Relaxed structures from a DFT study of CH2CH adsorbed on Al/Ni-terminated NiAl(110) precovered with 6.4 Al(CH3) per nm²

They can include metastable forms and reference structures, such as a clean host or a free molecule. Learned potentials proposed many of the starting structures, and made any amorphous part.

A slab (Al38C8H21Ni32), relaxed in rev-vdW-DF2 with the first 32 atoms held:
99
Lattice="9.9787 0 0 -3.3262 9.408 0 0 0 25" pbc="T T F"
Ni 0 0 6
Al 2.495 0 6
Ni 4.989 0 6
Al 7.484 0 6
Al -0.832 2.352 6
Ni 1.663 2.352 6
Al 4.158 2.352 6
Ni 6.652 2.352 6
Ni -1.663 4.704 6
Al 0.832 4.704 6
Ni 3.326 4.704 6
Al 5.821 4.704 6
Al -2.495 7.056 6
Ni 0 7.056 6
Al 2.495 7.056 6
Ni 4.989 7.056 6
Al 0.832 1.176 8.037
Ni 3.326 1.176 8.037
Al 5.821 1.176 8.037
Ni 8.316 1.176 8.037
Ni 0 3.528 8.037
Al 2.495 3.528 8.037
Ni 4.989 3.528 8.037
Al 7.484 3.528 8.037
Al -0.832 5.88 8.037
Ni 1.663 5.88 8.037
Al 4.158 5.88 8.037
Ni 6.653 5.88 8.037
Ni -1.663 8.232 8.037
Al 0.832 8.232 8.037
Ni 3.326 8.232 8.037
Al 5.821 8.232 8.037
Al 4.173 2.341 10.019
Al -0.809 2.389 10.039
Al 2.468 7.023 10.039
Al 4.167 9.401 10.014
Ni 5.012 0.022 10.129
Ni 6.639 2.323 10.129
Ni 1.676 2.353 10.057
Ni -1.664 4.715 10.078
Al 0.831 4.705 10.089
Ni 3.33 4.691 10.056
Al 5.838 4.699 10.072
Al -2.495 7.056 10.103
Ni -0.01 7.053 10.078
Ni 5.006 7.051 10.054
Ni -3.315 9.394 10.055
Al -0.822 9.394 10.072
Ni 8.369 1.17 11.925
Ni 3.35 8.184 11.925
Al 0.854 1.163 12.048
Al 4.178 5.863 12.047
Ni 3.38 1.257 12.056
Al 2.507 3.52 12.094
Ni 4.931 3.45 12.056
Al 7.489 3.533 12.099
Al -0.806 5.862 12.085
Al 0.829 8.226 12.101
Ni 0.043 3.475 12.232
Ni 1.727 5.858 12.231
Ni 6.635 5.885 12.223
Ni -1.674 8.246 12.223
Al 5.776 8.264 12.172
Al 6.006 1.045 12.41
C 4.173 2.342 13.59
Al 2.565 0.202 13.984
Al 9.035 2.141 13.953
Al 5.653 4.57 13.984
Al 2.659 7.231 13.953
Al 0.799 4.728 14.084
Al -2.387 6.979 14.075
C 5.313 1.536 14.223
H 3.489 2.825 14.324
H 4.979 0.682 14.848
H 6.006 2.135 14.847
C 2.491 0.567 15.925
C 8.764 1.785 15.871
C 5.285 4.518 15.925
C 2.916 7.598 15.871
H 8.306 0.793 16.003
C -2.226 6.865 16.042
H 3.728 8.331 16.001
H 2.724 1.624 16.126
H 4.368 3.941 16.126
C 0.812 4.723 16.061
H 1.496 0.347 16.338
H 8.082 2.525 16.321
H 5.157 5.529 16.337
H 2.007 8.031 16.32
H -0.273 1.811 16.439
H 1.672 4.138 16.429
H 7.688 5.823 16.387
H 3.171 6.693 16.44
H -1.269 7.278 16.389
H 6.104 4.038 16.484
H -0.099 4.27 16.478
H 0.903 5.739 16.472
H 6.946 7.431 16.537
H -0.107 9.366 16.484

A slab (Al38C8H21Ni32), relaxed in rev-vdW-DF2 with the first 32 atoms held:
99
Lattice="9.9787 0 0 -3.3262 9.408 0 0 0 25" pbc="T T F"
Ni 0 0 6
Al 2.495 0 6
Ni 4.989 0 6
Al 7.484 0 6
Al -0.832 2.352 6
Ni 1.663 2.352 6
Al 4.158 2.352 6
Ni 6.652 2.352 6
Ni -1.663 4.704 6
Al 0.832 4.704 6
Ni 3.326 4.704 6
Al 5.821 4.704 6
Al -2.495 7.056 6
Ni 0 7.056 6
Al 2.495 7.056 6
Ni 4.989 7.056 6
Al 0.832 1.176 8.037
Ni 3.326 1.176 8.037
Al 5.821 1.176 8.037
Ni 8.316 1.176 8.037
Ni 0 3.528 8.037
Al 2.495 3.528 8.037
Ni 4.989 3.528 8.037
Al 7.484 3.528 8.037
Al -0.832 5.88 8.037
Ni 1.663 5.88 8.037
Al 4.158 5.88 8.037
Ni 6.653 5.88 8.037
Ni -1.663 8.232 8.037
Al 0.832 8.232 8.037
Ni 3.326 8.232 8.037
Al 5.821 8.232 8.037
Al 4.138 2.348 10.05
Ni 6.657 2.351 10.042
Ni 3.338 4.739 10.024
Al 5.838 4.727 10.026
Ni -0.017 7.037 10.029
Al 7.445 7.001 10.006
Ni 0.019 0.01 10.092
Al 2.501 0.026 10.084
Ni 4.991 0.031 10.12
Al 7.481 0.013 10.091
Al -0.823 2.332 10.088
Ni -1.613 4.68 10.071
Al 0.857 4.701 10.079
Al 2.475 7.079 10.085
Ni 4.96 7.072 10.059
Ni 1.629 2.318 10.156
Ni -1.723 8.099 11.894
Al 7.468 3.538 12.03
Ni 5.002 3.576 11.951
Al 5.812 8.214 12.04
Ni 3.411 1.215 12.138
Ni 0.012 3.523 12.135
Al 2.569 3.551 12.051
Al -0.824 5.858 12.097
Al 4.117 5.917 12.096
Al 0.733 8.253 12.055
Ni 8.347 1.187 12.197
Al 5.836 1.265 12.176
Ni 6.6 5.842 12.18
Ni 1.655 5.916 12.207
Ni 3.249 8.306 12.195
Al 0.868 1.067 12.375
C 2.24 1.415 13.823
Al -2.479 7.146 13.937
Al 8.952 2.532 14.045
Al 5.698 4.542 13.962
Al 0.935 4.63 14.031
Al 2.341 7.194 14.063
Al 4.378 9.268 14.051
C 3.335 0.619 14.197
H 2.278 2.42 14.279
H -0.106 8.939 14.281
H 4.128 1.028 14.837
C 1.385 4.317 15.943
C 5.32 4.472 15.897
C -2.102 7.234 15.872
C 8.504 2.807 15.959
C 1.876 7.531 15.963
C 4.787 8.987 15.972
H 2.416 4.641 16.146
H -1.357 6.466 16.139
H 7.495 2.43 16.178
H 1.313 3.248 16.195
H 4.808 3.535 16.171
H 8.53 3.878 16.213
H 4.655 5.307 16.173
H 0.845 7.207 16.169
H 4.743 7.916 16.223
H -1.692 8.216 16.158
H 1.939 8.608 16.179
H 5.801 9.347 16.204
H 6.229 4.557 16.509
H 6.978 7.048 16.478
H 7.411 0.102 16.637
H -0.772 2.29 16.629
H 0.724 4.864 16.631
H 2.535 7.01 16.673

A slab (Al38C8H21Ni32), relaxed in rev-vdW-DF2 with the first 32 atoms held:
99
Lattice="9.9787 0 0 -3.3262 9.408 0 0 0 25" pbc="T T F"
Ni 0 0 6
Al 2.495 0 6
Ni 4.989 0 6
Al 7.484 0 6
Al -0.832 2.352 6
Ni 1.663 2.352 6
Al 4.158 2.352 6
Ni 6.652 2.352 6
Ni -1.663 4.704 6
Al 0.832 4.704 6
Ni 3.326 4.704 6
Al 5.821 4.704 6
Al -2.495 7.056 6
Ni 0 7.056 6
Al 2.495 7.056 6
Ni 4.989 7.056 6
Al 0.832 1.176 8.037
Ni 3.326 1.176 8.037
Al 5.821 1.176 8.037
Ni 8.316 1.176 8.037
Ni 0 3.528 8.037
Al 2.495 3.528 8.037
Ni 4.989 3.528 8.037
Al 7.484 3.528 8.037
Al -0.832 5.88 8.037
Ni 1.663 5.88 8.037
Al 4.158 5.88 8.037
Ni 6.653 5.88 8.037
Ni -1.663 8.232 8.037
Al 0.832 8.232 8.037
Ni 3.326 8.232 8.037
Al 5.821 8.232 8.037
Ni 1.66 2.342 10.046
Ni -1.656 4.713 10.043
Al -2.471 7.089 10.031
Ni 5.002 7.074 10.045
Al -0.853 9.374 10.036
Ni 1.648 9.393 10.047
Al 7.466 0.007 10.099
Ni 9.952 0.005 10.058
Al 4.167 2.37 10.063
Ni 6.657 2.354 10.097
Al 9.14 2.361 10.093
Al 0.842 4.692 10.094
Ni 3.319 4.705 10.099
Al 5.807 4.683 10.055
Ni 0.031 7.045 10.062
Al 2.514 7.053 10.099
Ni 6.683 5.929 11.937
Ni 3.284 1.118 11.961
Al 0.823 1.164 12.042
Al -0.819 5.886 12.046
Al 5.713 1.209 12.091
Al 2.525 3.458 12.141
Al 7.474 3.6 12.129
Al 4.255 5.859 12.095
Al 0.861 8.194 12.1
Al 5.788 8.273 12.107
Ni 8.215 1.247 12.212
Ni 0.008 3.524 12.209
Ni 5.004 3.534 12.176
Ni 1.76 5.815 12.213
Ni -1.674 8.222 12.193
Ni 3.326 8.245 12.233
Al 2.572 0.083 13.969
Al 7.39 6.913 13.955
Al 7.273 0.162 14.087
Al -0.642 2.208 14.063
C 5.1 3.589 14.121
Al 0.673 4.83 14.067
Al 2.678 6.933 14.085
H 6.045 3.981 14.537
H 3.198 2.878 14.825
C 4.191 3.281 15.066
C 2.897 0.012 15.912
C 7.012 6.787 15.884
C 6.796 0.534 15.972
C -0.207 1.865 15.969
C 0.269 5.085 15.992
C 3.099 6.699 16.005
H 6.783 1.624 16.127
H 4.399 3.411 16.136
H 6.428 5.881 16.111
H 0.193 8.536 16.136
H 5.785 0.156 16.183
H -0.244 0.786 16.181
H 0.805 2.223 16.211
H -0.728 4.692 16.239
H 3.106 5.625 16.241
H 4.101 7.096 16.223
H 6.414 7.657 16.203
H 3.439 0.9 16.267
H 0.287 6.154 16.253
H -2.053 6.773 16.494
H -1.359 9.322 16.49
H 1 4.576 16.638
H 7.484 0.089 16.704
H 9.069 2.36 16.655
H 2.387 7.198 16.677

A slab (Al38C8H21Ni32), relaxed in rev-vdW-DF2 with the first 32 atoms held:
99
Lattice="9.9787 0 0 -3.3262 9.408 0 0 0 25" pbc="T T F"
Ni 0 0 6
Al 2.495 0 6
Ni 4.989 0 6
Al 7.484 0 6
Al -0.832 2.352 6
Ni 1.663 2.352 6
Al 4.158 2.352 6
Ni 6.652 2.352 6
Ni -1.663 4.704 6
Al 0.832 4.704 6
Ni 3.326 4.704 6
Al 5.821 4.704 6
Al -2.495 7.056 6
Ni 0 7.056 6
Al 2.495 7.056 6
Ni 4.989 7.056 6
Al 0.832 1.176 8.037
Ni 3.326 1.176 8.037
Al 5.821 1.176 8.037
Ni 8.316 1.176 8.037
Ni 0 3.528 8.037
Al 2.495 3.528 8.037
Ni 4.989 3.528 8.037
Al 7.484 3.528 8.037
Al -0.832 5.88 8.037
Ni 1.663 5.88 8.037
Al 4.158 5.88 8.037
Ni 6.653 5.88 8.037
Ni -1.663 8.232 8.037
Al 0.832 8.232 8.037
Ni 3.326 8.232 8.037
Al 5.821 8.232 8.037
Al 2.499 0.032 10.05
Ni 6.659 2.373 10.027
Al 5.856 4.749 10.018
Al 7.477 7.031 10.021
Ni 0.008 7.054 10.047
Ni 6.623 9.378 10.015
Al 7.455 0.006 10.084
Al 4.126 2.341 10.093
Al 9.145 2.332 10.075
Ni 1.663 2.401 10.128
Ni -1.63 4.671 10.08
Al 0.848 4.709 10.092
Ni 3.325 4.683 10.112
Al 2.49 7.057 10.093
Ni 4.978 7.07 10.058
Ni 1.635 9.394 10.101
Ni 5.114 3.631 11.93
Ni -1.691 8.215 11.936
Al 0.797 1.096 12.008
Al 5.754 1.258 12.025
Al -0.822 5.879 12.042
Al 4.177 5.902 12.049
Al 7.52 3.518 12.107
Al 5.766 8.26 12.105
Ni 3.277 1.068 12.197
Ni 8.264 1.156 12.203
Ni 0.035 3.477 12.168
Ni 1.666 5.879 12.206
Ni 6.699 5.958 12.164
Al 0.759 8.2 12.182
Ni 3.224 8.3 12.205
Al 2.534 3.537 12.303
C 3.262 2.438 13.824
Al -0.709 2.24 14.04
Al 5.826 4.769 13.958
Al -2.344 7.226 13.951
Al 7.2 0.176 14.067
Al 0.655 4.791 14.057
Al 2.724 6.901 14.061
H 4.263 2.673 14.214
H 1.707 0.99 14.323
C 2.783 1.2 14.265
H 3.371 0.557 14.934
C 6.605 0.568 15.916
C 5.824 4.391 15.895
C -2.35 7.609 15.886
H 5.572 0.205 16.049
C -0.36 1.889 15.965
C 0.284 5.075 15.985
C 3.12 6.699 15.996
H 6.606 1.653 16.095
H -1.652 8.423 16.14
H 9.565 0.812 16.179
H 0.65 2.236 16.234
H 5.033 3.684 16.188
H 6.794 3.95 16.184
H -0.719 4.707 16.246
H 0.329 6.145 16.235
H 4.112 7.115 16.229
H 6.621 7.924 16.203
H 3.122 5.637 16.282
H 5.692 5.31 16.484
H -2.078 6.726 16.482
H 8.902 2.394 16.629
H 1.007 4.55 16.627
H 2.387 7.218 16.63
H 7.224 0.1 16.695

A slab (Al38C6H18Ni32), relaxed in rev-vdW-DF2 with the first 32 atoms held:
94
Lattice="9.9787 0 0 -3.3262 9.408 0 0 0 25" pbc="T T F"
Ni 0 0 6
Al 2.495 0 6
Ni 4.989 0 6
Al 7.484 0 6
Al -0.832 2.352 6
Ni 1.663 2.352 6
Al 4.158 2.352 6
Ni 6.652 2.352 6
Ni -1.663 4.704 6
Al 0.832 4.704 6
Ni 3.326 4.704 6
Al 5.821 4.704 6
Al -2.495 7.056 6
Ni 0 7.056 6
Al 2.495 7.056 6
Ni 4.989 7.056 6
Al 0.832 1.176 8.037
Ni 3.326 1.176 8.037
Al 5.821 1.176 8.037
Ni 8.316 1.176 8.037
Ni 0 3.528 8.037
Al 2.495 3.528 8.037
Ni 4.989 3.528 8.037
Al 7.484 3.528 8.037
Al -0.832 5.88 8.037
Ni 1.663 5.88 8.037
Al 4.158 5.88 8.037
Ni 6.653 5.88 8.037
Ni -1.663 8.232 8.037
Al 0.832 8.232 8.037
Ni 3.326 8.232 8.037
Al 5.821 8.232 8.037
Al 2.495 0 10.028
Al 4.157 2.352 10.028
Ni 5.012 -0.001 10.064
Al 7.48 0.01 10.098
Al -0.828 2.342 10.097
Ni 1.64 2.353 10.063
Ni 6.657 2.353 10.059
Ni -1.641 4.7 10.061
Al 0.845 4.697 10.096
Ni 3.334 4.73 10.052
Al 5.838 4.73 10.056
Ni -0.008 7.03 10.052
Al 7.467 7.031 10.056
Al 2.481 7.063 10.097
Ni 4.967 7.06 10.061
Ni 6.647 9.407 10.059
Ni 3.326 1.176 11.947
Ni 4.995 3.542 11.988
Al 7.485 3.54 12.044
Ni -1.669 8.219 11.987
Al 5.819 8.221 12.044
Al 2.584 3.488 12.075
Al -0.808 5.848 12.114
Al 4.134 5.912 12.113
Al 0.741 8.272 12.076
Al 0.876 1.115 12.179
Al 5.776 1.237 12.179
Ni 8.315 1.176 12.205
Ni 0.08 3.467 12.204
Ni 1.663 5.88 12.205
Ni 6.652 5.881 12.229
Ni 3.245 8.293 12.204
Al 5.73 4.545 13.978
Al -2.405 7.218 13.979
Al 8.959 2.494 14.061
Al 1.045 4.558 14.064
Al 2.281 7.2 14.064
Al 4.344 9.268 14.061
C 1.564 4.225 15.947
C 5.424 4.489 15.924
C -2.102 7.278 15.924
C 1.764 7.526 15.949
C 8.607 2.791 15.991
C 4.692 8.976 15.993
H 1.646 3.138 16.11
H 1.679 8.611 16.116
H 4.931 3.551 16.222
H -1.353 3.866 16.224
H 2.545 4.671 16.159
H 4.766 5.322 16.22
H -1.448 6.442 16.225
H 0.784 7.076 16.161
H 4.674 7.902 16.229
H -1.604 8.214 16.22
H 7.62 2.399 16.275
H 5.677 9.37 16.278
H 6.357 4.587 16.496
H 6.942 7.187 16.495
H 7.264 0.058 16.627
H -0.62 2.302 16.628
H 0.849 4.623 16.682
H 2.481 7.126 16.681
